Relaxed structures from a DFT study of an O vacancy near the interface of amorphous SiO2 on amorphous InGaZnO4 (model 2)

They can include metastable forms and reference structures, such as a clean host or a free molecule. Learned potentials proposed many of the starting structures, and made any amorphous part.

A periodic cell (Ga20In20O149Si35Zn20, charge +2), relaxed in HSE06:
244
Lattice="11 0 0 0 11 0 0 0 26.7144" pbc="T T T"
O 6.928 1.434 0.115
In 8.329 5.766 0.1
In 10.991 9.043 0.074
O 3.473 9.126 0.075
Zn 8.973 1.147 0.231
O 7.19 3.945 0.51
Zn 10.648 3.535 0.65
O 6.667 6.95 0.681
O 6.795 9.508 0.925
Zn 5.872 0.188 1.043
O 9.735 10.544 0.969
Ga 2.507 10.568 1.113
Zn 2.675 7.623 1.243
O 9.723 7.814 1.268
O 9.446 2.394 1.747
O 3.966 6.309 1.711
O 4.192 0.034 1.817
Zn 2.281 2.605 1.793
O 1.441 9.197 1.811
O 0.928 4.091 2.047
O 1.588 0.885 2.146
O 9.018 5.332 2.069
Zn 10.694 6.555 2.341
In 8.498 9.229 2.255
Zn 10.518 0.763 2.449
In 7.86 3.444 2.595
In 5.733 6.683 2.589
O 1.48 6.859 2.934
O 3.511 3.4 2.955
In 2.855 5.313 3.219
O 6.561 2.013 3.348
O 7.461 7.652 3.44
Ga 4.519 10.287 3.5
O 8.908 10.816 3.52
O 6.734 5.089 3.648
Ga 1.612 8.608 3.651
O 3.502 8.782 3.74
Ga 8.474 5.984 3.827
O 6.32 10.209 3.777
In 0.067 3.651 3.876
Zn 4.772 2.429 4.027
O 0.123 1.665 4.229
Zn 1.873 0.842 4.301
Ga 7.331 0.678 4.405
O 9.118 4.067 4.382
O 4.437 6.3 4.426
O 10.065 6.704 4.397
O 3.823 0.655 4.518
O 0.887 10.027 4.625
O 1.532 4.679 5.101
Zn 6.857 8.697 5.117
Zn 10.055 0.109 5.151
Ga 5.712 5.17 5.343
Ga 3.694 7.74 5.476
O 1.765 7.802 5.547
O 8.584 1.349 5.625
O 4.535 3.689 5.587
O 5.01 9.028 5.99
In 0.232 6.376 6.111
O 8.291 9.569 6.102
Ga 2.753 3.65 6.16
O 6.632 6.739 6.15
O 6.135 0.986 6.264
O 2.315 1.844 6.281
In 8.973 3.249 6.386
O 7.011 4.237 6.43
In 4.282 0.087 6.533
Ga 1.07 9.507 6.476
O 10.973 10.997 6.93
O 3.935 6.693 7.045
O 9.519 5.334 7.09
Zn 7.827 0.387 7.269
Zn 6.132 2.699 7.304
O 2.676 9.892 7.273
Ga 0.857 1.521 7.417
O 10.823 3.032 7.37
Ga 7.707 5.799 7.351
O 10.847 8.333 7.442
Zn 5.531 7.75 7.505
Ga 9.028 8.829 7.57
O 2.8 4.13 7.92
O 8.036 2.274 8.128
O 1.032 6.106 8.172
Ga 2.946 5.963 8.385
O 8.186 7.409 8.388
O 4.385 0.606 8.612
Zn 10.882 4.554 8.565
O 8.365 10.125 8.774
Zn 3.308 2.526 8.918
O 5.388 3.061 9.049
O 1.612 1.5 9.098
O 7.172 5.253 9.104
O 5.404 8.703 9.101
Ga 0.635 7.804 9.228
In 3.534 9.682 9.169
O 2.549 7.717 9.557
Ga 8.6 2.701 9.798
O 4.152 5.745 9.837
Ga 8.683 6.187 9.854
Ga 5.638 4.647 9.959
O 0.521 9.572 10.012
Zn 9.858 10.56 9.972
O 9.493 4.388 10.135
O 9.928 1.493 10.222
In 7.073 8.969 10.246
O 10.298 7.084 10.263
In 5.273 1.315 10.415
Ga 0.659 1.977 10.565
O 3.699 2.598 10.907
O 1.036 3.743 11.006
O 7.36 2.163 11.095
O 3.488 10.529 11.064
Ga 3.659 7.046 11.15
O 7.841 7.135 11.223
O 6.122 10.613 11.296
O 8.754 9.725 11.495
In 1.564 10.08 11.73
Ga 2.738 3.829 11.757
O 5.911 4.736 11.803
Zn 10.562 4.662 11.929
O 5.23 7.79 11.969
O 0.902 1.056 12.132
In 7.716 0.409 12.345
O 2.957 5.631 12.263
In 9.607 7.936 12.273
O 2.655 8.226 12.283
Zn 6.927 3.364 12.69
In 4.407 9.614 12.731
In 6.65 6.411 12.819
O 10.701 6.285 12.884
Zn 1.396 7.03 13.145
O 0.267 9.04 13.291
O 6.291 1.742 13.479
O 2.638 3.386 13.563
O 8.073 4.673 13.637
O 10.338 3.386 13.656
O 2.418 10.463 13.793
In 0.954 2.06 13.913
O 8.087 7.561 13.912
O 8.866 0.56 13.953
In 3.465 5.13 14.249
O 5.585 10.377 14.212
Si 1.109 9.835 14.455
Si 9.193 4.025 14.63
O 5.294 6.148 14.579
Si 5.694 0.895 14.72
O 0.13 0.02 15.008
O 4.239 1.508 15.12
O 2.142 6.49 15.086
Si 9.501 10.86 15.21
O 8.363 2.967 15.547
Si 8.132 8.014 15.457
O 8.997 9.363 15.498
O 4.014 8.183 15.742
O 1.414 8.912 15.738
O 1.692 2.287 15.786
O 9.94 4.931 15.793
Si 5.263 7.169 15.86
Si 3.243 2.356 16
Si 2.47 7.756 16.04
O 6.588 8.037 16.003
O 6.617 1.07 16.065
O 3.897 3.957 16.143
Si 8.008 1.75 16.531
O 9.206 0.677 16.572
O 8.815 7.079 16.575
Si 9.503 5.746 17.11
O 4.918 6.161 17.145
Si 4.75 4.591 17.387
O 3.474 1.958 17.565
O 2.383 7.524 17.628
O 6.123 3.911 17.718
O 7.974 2.27 18.074
O 8.503 4.905 18.073
O 10.685 6.208 18.145
Si 7.523 3.73 18.539
O 3.858 4.201 18.842
Si 3.034 2.52 18.958
Si 2.573 7.923 19.158
O 9.846 9.668 19.187
O 1.6 3.126 19.329
O 3.128 9.433 19.445
Si 10.939 6.558 19.697
O 3.598 6.821 19.754
O 3.44 1.286 19.924
O 1.15 7.63 19.877
O 1.206 10.994 19.917
Si 10.646 10.85 19.956
O 7.318 3.77 20.138
Si 3.861 5.328 20.206
O 9.867 1.235 20.256
Si 2.795 10.806 20.27
O 9.704 7.357 20.433
O 0.233 5.15 20.468
Si 9.249 8.883 20.527
Si 1.289 3.963 20.713
O 5.327 5.303 20.752
O 7.746 9.06 21.019
O 2.726 4.645 21.099
Si 6.525 4.42 21.392
O 10.054 10.185 21.483
Si 9.279 0.806 21.729
O 7.71 0.555 21.772
O 0.935 2.835 21.785
O 3.153 10.608 21.811
O 5.809 3.256 22.239
O 7.408 5.431 22.231
Si 7.205 10.046 22.228
O 5.623 9.898 22.286
O 9.926 1.648 22.899
Si 4.324 10.638 22.942
Si 0.399 2.316 23.223
O 4.833 1.11 23.331
O 8.723 7.482 23.307
O 9.664 5.104 23.396
Si 8.27 5.926 23.513
Si 5.253 2.64 23.618
O 8.002 9.868 23.611
O 1.256 1.211 24.02
O 3.896 3.359 24.164
O 0.451 3.547 24.215
O 3.761 9.871 24.216
O 0.967 6.043 24.292
Si 8.877 8.697 24.378
Si 10.781 4.971 24.534
O 6.417 2.822 24.728
O 3.261 7.341 24.797
O 10.337 9.119 24.81
O 7.56 5.685 24.901
Si 3.966 8.707 25.329
Si 2.085 6.402 25.408
O 5.57 8.488 25.418
Si 1.141 1.294 25.672
Si 3.422 3.525 25.71
O 8.107 8.29 25.741
O 2.759 4.976 25.912
O 10.201 4.955 26.053
O 10.72 1.877 26.159
O 2.321 2.386 26.21
O 1.484 10.843 26.264
Si 6.327 2.894 26.362
Si 6.705 8.321 26.535
O 4.721 3.155 26.636
O 1.33 7.188 26.588

A periodic cell (Ga20In20O149Si35Zn20, charge +1, net moment 1 μB), relaxed in HSE06:
244
Lattice="11 0 0 0 11 0 0 0 26.7144" pbc="T T T"
O 6.941 1.396 0.119
In 8.337 5.703 0.067
In 10.995 9.049 0.066
O 3.521 9.119 0.062
Zn 8.998 1.142 0.222
O 7.228 3.89 0.495
Zn 10.683 3.52 0.645
O 6.708 6.889 0.709
O 6.817 9.451 0.922
Zn 5.878 0.116 0.983
O 9.751 10.55 0.985
Ga 2.538 10.556 1.114
Zn 2.696 7.621 1.224
O 9.771 7.845 1.316
O 9.474 2.389 1.75
O 3.981 6.31 1.711
O 4.221 0.023 1.815
Zn 2.312 2.596 1.77
O 1.478 9.188 1.808
O 0.956 4.088 2.05
O 9.034 5.327 2.061
O 1.62 0.875 2.161
Zn 10.715 6.542 2.336
In 8.519 9.23 2.268
Zn 10.543 0.759 2.445
In 7.883 3.432 2.591
In 5.748 6.677 2.595
O 1.496 6.851 2.937
O 3.52 3.388 2.966
In 2.864 5.303 3.205
O 6.586 2.022 3.377
O 7.475 7.647 3.45
Ga 4.544 10.281 3.5
O 8.921 10.819 3.533
O 6.749 5.081 3.642
Ga 1.632 8.601 3.642
O 3.523 8.777 3.743
Ga 8.491 5.98 3.813
O 6.341 10.204 3.781
In 0.081 3.643 3.868
Zn 4.79 2.422 4.027
O 0.141 1.659 4.234
Zn 1.893 0.834 4.284
Ga 7.348 0.675 4.416
O 9.136 4.059 4.38
O 4.444 6.287 4.425
O 10.077 6.694 4.401
O 3.843 0.647 4.518
O 0.906 10.018 4.618
O 1.542 4.673 5.1
Zn 6.874 8.692 5.121
Zn 10.071 0.11 5.15
Ga 5.728 5.16 5.332
Ga 3.708 7.734 5.472
O 1.779 7.797 5.549
O 8.601 1.345 5.642
O 4.554 3.68 5.594
O 5.021 9.025 5.987
In 0.244 6.367 6.111
O 6.633 6.733 6.14
O 8.301 9.573 6.11
Ga 2.765 3.647 6.152
O 6.149 0.978 6.265
O 2.333 1.84 6.284
In 8.992 3.245 6.39
O 7.033 4.232 6.414
In 4.296 0.08 6.533
Ga 1.085 9.5 6.468
O 10.988 10.991 6.922
O 3.944 6.698 7.049
O 9.536 5.322 7.088
Zn 7.837 0.387 7.283
Zn 6.142 2.7 7.285
Ga 7.724 5.799 7.328
O 2.685 9.895 7.275
Ga 0.869 1.514 7.412
O 10.84 3.028 7.377
O 10.86 8.339 7.445
Zn 5.545 7.75 7.504
Ga 9.04 8.839 7.58
O 2.805 4.133 7.911
O 8.036 2.276 8.137
O 1.038 6.106 8.173
Ga 2.946 5.967 8.379
O 8.204 7.399 8.355
O 4.393 0.616 8.61
Zn 10.898 4.547 8.582
O 8.36 10.12 8.789
Zn 3.31 2.522 8.895
O 5.393 3.071 9.025
O 1.622 1.484 9.093
O 7.167 5.266 9.075
O 5.409 8.731 9.081
Ga 0.635 7.817 9.229
In 3.535 9.697 9.177
O 2.545 7.737 9.56
Ga 8.591 2.7 9.813
O 4.142 5.755 9.832
Ga 8.681 6.193 9.828
Ga 5.635 4.659 9.928
O 0.481 9.569 10.045
Zn 9.822 10.575 10.018
O 9.478 4.392 10.133
O 9.937 1.507 10.206
O 10.298 7.08 10.246
In 7.037 8.982 10.282
In 5.277 1.347 10.41
Ga 0.668 1.985 10.551
O 3.695 2.623 10.875
O 1.034 3.766 10.957
O 7.349 2.158 11.113
O 3.459 10.54 11.067
Ga 3.663 7.062 11.153
O 7.846 7.15 11.187
O 6.085 10.638 11.306
O 8.711 9.744 11.528
Ga 2.739 3.869 11.715
In 1.544 10.087 11.745
O 5.921 4.747 11.759
Zn 10.557 4.668 11.919
O 5.249 7.841 11.915
O 0.897 1.073 12.125
In 9.627 7.948 12.248
O 2.974 5.648 12.271
O 2.66 8.237 12.293
In 7.633 0.409 12.418
Zn 6.908 3.384 12.69
In 4.371 9.629 12.746
In 6.662 6.423 12.771
O 10.727 6.299 12.854
Zn 1.43 7.003 13.158
O 0.262 9.058 13.301
O 6.191 1.811 13.507
O 2.638 3.38 13.499
O 10.338 3.431 13.641
O 8.069 4.699 13.595
O 2.407 10.47 13.808
O 8.906 0.634 13.919
In 0.96 2.095 13.892
O 8.137 7.562 13.85
O 5.546 10.45 14.197
In 3.474 5.068 14.279
O 5.283 6.177 14.444
Si 1.105 9.832 14.478
Si 9.177 4.058 14.609
Si 5.605 0.958 14.756
O 0.137 0.026 15.04
O 2.158 6.467 15.077
Si 9.502 10.908 15.184
O 4.164 1.525 15.258
Si 8.149 8.05 15.386
O 8.993 9.41 15.422
O 8.331 2.978 15.483
O 4.017 8.204 15.615
Si 5.291 7.21 15.722
O 1.422 8.885 15.747
O 1.62 2.39 15.767
O 9.876 4.963 15.791
O 6.586 8.124 15.832
Si 2.509 7.739 16.019
O 6.586 1.102 16.059
Si 3.147 2.377 16.142
O 3.835 3.951 16.225
O 9.163 0.708 16.549
Si 7.969 1.799 16.507
O 8.801 7.142 16.536
O 5.068 6.205 16.977
Si 9.414 5.781 17.108
Si 4.672 4.719 17.441
O 2.533 7.48 17.604
O 3.167 1.832 17.671
O 5.963 3.878 17.819
O 7.954 2.341 18.033
O 8.324 4.976 17.989
O 10.582 6.184 18.169
Si 7.415 3.769 18.534
O 3.72 4.792 18.725
Si 10.661 0.299 19.114
Si 2.464 1.83 19.078
Si 2.616 7.898 19.145
O 10.081 9.784 19.24
O 1.637 3.138 19.414
O 2.986 9.467 19.363
O 1.416 0.463 19.545
Si 10.919 6.549 19.709
O 1.205 7.524 19.797
O 3.746 7.101 19.945
O 3.598 1.147 20.028
O 7.327 3.785 20.138
Si 3.896 5.518 20.171
O 9.986 1.221 20.258
Si 2.858 10.729 20.321
O 0.21 5.135 20.477
O 9.804 7.471 20.455
Si 9.467 9.045 20.608
Si 1.384 4.059 20.753
O 5.347 5.337 20.757
O 7.877 9.145 20.939
O 2.741 4.868 21.089
Si 6.519 4.437 21.383
Si 9.527 0.645 21.725
O 10.106 10.084 21.736
O 7.914 0.572 21.84
O 1.145 2.929 21.866
O 3.101 10.435 21.86
O 5.808 3.282 22.25
O 7.437 5.423 22.223
O 5.689 10.012 22.152
Si 7.301 10.083 22.163
O 10.134 1.601 22.852
Si 4.377 10.615 22.901
Si 0.535 2.322 23.23
O 4.747 1.131 23.27
O 8.808 7.419 23.345
O 9.676 5.023 23.411
Si 8.299 5.881 23.506
Si 5.236 2.634 23.595
O 7.88 9.755 23.637
O 1.405 1.239 24.06
O 3.903 3.369 24.189
O 3.915 9.843 24.212
O 0.5 3.518 24.278
O 0.967 6.031 24.296
Si 8.87 8.674 24.37
Si 10.801 4.934 24.539
O 6.398 2.748 24.723
O 3.258 7.34 24.784
O 10.302 9.177 24.831
O 7.56 5.624 24.883
Si 4.019 8.672 25.322
Si 2.088 6.4 25.401
O 5.602 8.368 25.44
Si 1.196 1.297 25.689
Si 3.446 3.538 25.732
O 8.152 8.203 25.762
O 2.773 4.987 25.933
O 10.227 4.942 26.067
O 10.766 1.853 26.183
O 2.356 2.399 26.277
O 1.525 10.839 26.276
Si 6.338 2.853 26.351
Si 6.748 8.248 26.543
O 1.34 7.195 26.583
O 4.748 3.167 26.656

A periodic cell (Ga20In20O149Si35Zn20), relaxed in HSE06:
244
Lattice="11 0 0 0 11 0 0 0 26.7144" pbc="T T T"
O 6.966 1.407 0.142
In 8.363 5.692 0.061
In 0.015 9.036 0.074
O 3.555 9.073 0.124
Zn 9.028 1.143 0.211
O 7.242 3.901 0.538
Zn 10.72 3.51 0.627
O 6.759 6.884 0.74
O 6.836 9.446 0.912
Zn 5.89 0.103 0.951
O 9.768 10.55 0.986
Ga 2.56 10.54 1.107
Zn 2.705 7.587 1.231
O 9.794 7.852 1.341
Zn 2.349 2.583 1.735
O 3.999 6.274 1.714
O 4.243 0.029 1.809
O 9.507 2.392 1.753
O 1.483 9.184 1.809
O 0.991 4.08 2.039
O 9.068 5.327 2.069
O 1.647 0.867 2.159
Zn 10.736 6.534 2.335
In 8.529 9.232 2.267
Zn 10.572 0.752 2.43
In 7.91 3.425 2.599
In 5.763 6.664 2.593
O 1.517 6.842 2.94
O 3.527 3.36 2.976
In 2.875 5.279 3.203
O 6.609 2.024 3.395
O 7.486 7.646 3.456
Ga 4.561 10.276 3.489
O 8.932 10.818 3.534
O 6.769 5.077 3.644
Ga 1.645 8.596 3.637
O 3.539 8.771 3.737
In 0.094 3.629 3.844
Ga 8.509 5.984 3.808
O 6.356 10.197 3.784
Zn 4.808 2.409 4.029
O 0.158 1.65 4.227
Zn 1.914 0.829 4.27
Ga 7.364 0.667 4.422
O 9.159 4.053 4.383
O 4.452 6.275 4.425
O 10.089 6.698 4.41
O 3.86 0.634 4.519
O 0.923 10.012 4.615
Zn 10.087 0.109 5.142
O 1.551 4.663 5.09
Zn 6.885 8.685 5.122
Ga 5.742 5.152 5.326
Ga 3.718 7.725 5.469
O 1.789 7.79 5.548
O 8.616 1.339 5.65
O 4.567 3.673 5.595
O 5.03 9.015 5.987
Ga 2.773 3.642 6.143
In 0.251 6.357 6.114
O 6.635 6.726 6.137
O 8.305 9.571 6.111
O 6.16 0.969 6.263
O 2.344 1.837 6.275
In 9.007 3.241 6.392
O 7.047 4.225 6.404
In 4.311 0.065 6.533
Ga 1.095 9.493 6.464
O 10.998 10.986 6.912
O 9.544 5.312 7.088
O 3.946 6.697 7.051
Zn 7.846 0.386 7.29
Zn 6.149 2.698 7.276
Ga 7.733 5.794 7.318
O 2.693 9.891 7.276
Ga 0.877 1.508 7.4
O 10.852 3.024 7.381
O 10.865 8.337 7.442
Zn 5.553 7.741 7.505
Ga 9.045 8.84 7.583
O 2.808 4.134 7.899
O 8.034 2.277 8.138
O 1.036 6.101 8.172
O 8.21 7.393 8.338
Ga 2.94 5.968 8.376
O 4.401 0.612 8.608
Zn 10.903 4.537 8.601
O 8.354 10.115 8.792
Zn 3.313 2.517 8.877
O 5.391 3.074 9.008
O 1.631 1.47 9.079
O 7.151 5.274 9.059
O 5.408 8.73 9.075
Ga 0.626 7.819 9.23
In 3.536 9.698 9.184
O 2.534 7.742 9.56
Ga 8.575 2.695 9.822
O 4.125 5.755 9.833
Ga 8.667 6.194 9.821
Ga 5.624 4.662 9.914
O 0.453 9.567 10.044
Zn 9.792 10.58 10.049
O 9.457 4.392 10.13
O 9.935 1.512 10.18
O 10.286 7.075 10.237
In 7.016 8.987 10.301
In 5.276 1.36 10.409
Ga 0.667 1.985 10.525
O 3.686 2.632 10.851
O 1.023 3.777 10.909
O 7.332 2.15 11.119
O 3.443 10.531 11.072
Ga 3.647 7.061 11.164
O 7.828 7.149 11.176
O 6.06 10.644 11.304
O 8.679 9.746 11.542
Ga 2.728 3.884 11.686
O 5.91 4.748 11.737
In 1.525 10.079 11.738
Zn 10.545 4.67 11.906
O 5.235 7.853 11.915
O 0.885 1.071 12.095
In 9.612 7.948 12.248
O 2.961 5.649 12.273
O 2.64 8.231 12.297
In 7.568 0.396 12.472
Zn 6.886 3.389 12.689
O 10.721 6.302 12.839
In 6.644 6.418 12.767
In 4.333 9.625 12.778
Zn 1.422 6.993 13.184
O 0.243 9.06 13.286
O 6.13 1.844 13.518
O 2.613 3.367 13.451
O 10.309 3.45 13.606
O 8.049 4.722 13.557
O 8.115 7.577 13.829
O 2.391 10.462 13.798
O 8.931 0.686 13.874
In 0.923 2.1 13.854
O 5.556 10.479 14.181
In 3.437 5.027 14.3
O 5.257 6.147 14.419
Si 1.085 9.826 14.472
Si 9.153 4.081 14.583
Si 5.567 0.982 14.78
O 0.121 0.022 15.022
O 2.142 6.452 15.089
Si 9.482 10.952 15.165
O 4.115 1.493 15.302
O 8.292 3.009 15.446
Si 8.122 8.079 15.364
O 8.902 9.475 15.367
O 3.999 8.193 15.557
O 1.568 2.437 15.705
Si 5.258 7.182 15.698
O 1.401 8.865 15.724
O 9.848 4.994 15.752
O 6.559 8.088 15.814
Si 2.5 7.736 16.026
O 6.579 1.131 16.054
Si 3.072 2.348 16.174
O 3.796 3.918 16.217
O 9.169 0.77 16.514
Si 7.963 1.84 16.501
O 8.836 7.202 16.494
O 5.005 6.182 16.944
Si 9.4 5.82 17.075
Si 4.618 4.698 17.438
O 2.56 7.523 17.606
O 2.97 1.817 17.68
O 5.931 3.889 17.805
O 8.263 5.044 17.921
O 7.955 2.405 18.013
O 10.569 6.188 18.131
Si 7.392 3.825 18.506
O 3.663 4.769 18.706
Si 1.892 1.698 18.887
Si 2.618 7.921 19.169
O 9.986 9.933 19.211
O 1.355 3.175 19.297
O 3.038 9.457 19.426
Si 0.017 0.2 19.553
Si 10.874 6.586 19.68
O 1.185 7.515 19.758
O 2.917 1.083 20.006
O 3.702 7.045 19.96
O 7.319 3.875 20.108
Si 3.802 5.458 20.171
O 10.045 1.238 20.378
O 9.742 7.538 20.352
O 0.096 5.186 20.487
Si 9.382 9.111 20.521
Si 2.63 10.584 20.531
O 1.033 10.489 20.632
Si 1.23 4.034 20.669
O 5.234 5.25 20.811
O 7.786 9.155 20.878
O 2.614 4.802 21.03
Si 6.497 4.45 21.379
Si 9.466 0.655 21.785
O 0.994 2.939 21.829
O 9.886 10.049 21.799
O 7.846 0.6 21.88
O 3.285 10.418 21.962
O 7.392 5.461 22.226
Si 7.342 10.061 22.178
O 5.906 3.241 22.262
O 5.753 9.907 22.291
O 10.075 1.557 22.971
Si 4.487 10.595 23.001
Si 0.49 2.308 23.215
O 4.899 1.104 23.366
O 9.647 4.987 23.42
O 8.837 7.396 23.358
Si 8.284 5.875 23.505
Si 5.329 2.626 23.615
O 7.935 9.747 23.664
O 1.417 1.25 24.038
O 3.976 3.359 24.18
O 0.504 3.506 24.279
O 0.954 6.027 24.298
Si 8.915 8.659 24.368
O 3.986 9.903 24.356
Si 10.796 4.917 24.524
O 6.474 2.802 24.758
O 3.239 7.366 24.79
O 10.353 9.136 24.846
O 7.554 5.627 24.893
Si 2.087 6.394 25.391
Si 4.042 8.657 25.367
O 5.612 8.286 25.472
Si 1.232 1.292 25.663
Si 3.483 3.536 25.707
O 8.191 8.189 25.77
O 2.8 4.982 25.898
O 10.236 4.928 26.064
O 10.809 1.838 26.199
O 2.392 2.396 26.259
O 1.57 10.836 26.263
Si 6.366 2.868 26.375
Si 6.784 8.226 26.545
O 1.346 7.16 26.6
O 4.771 3.172 26.663
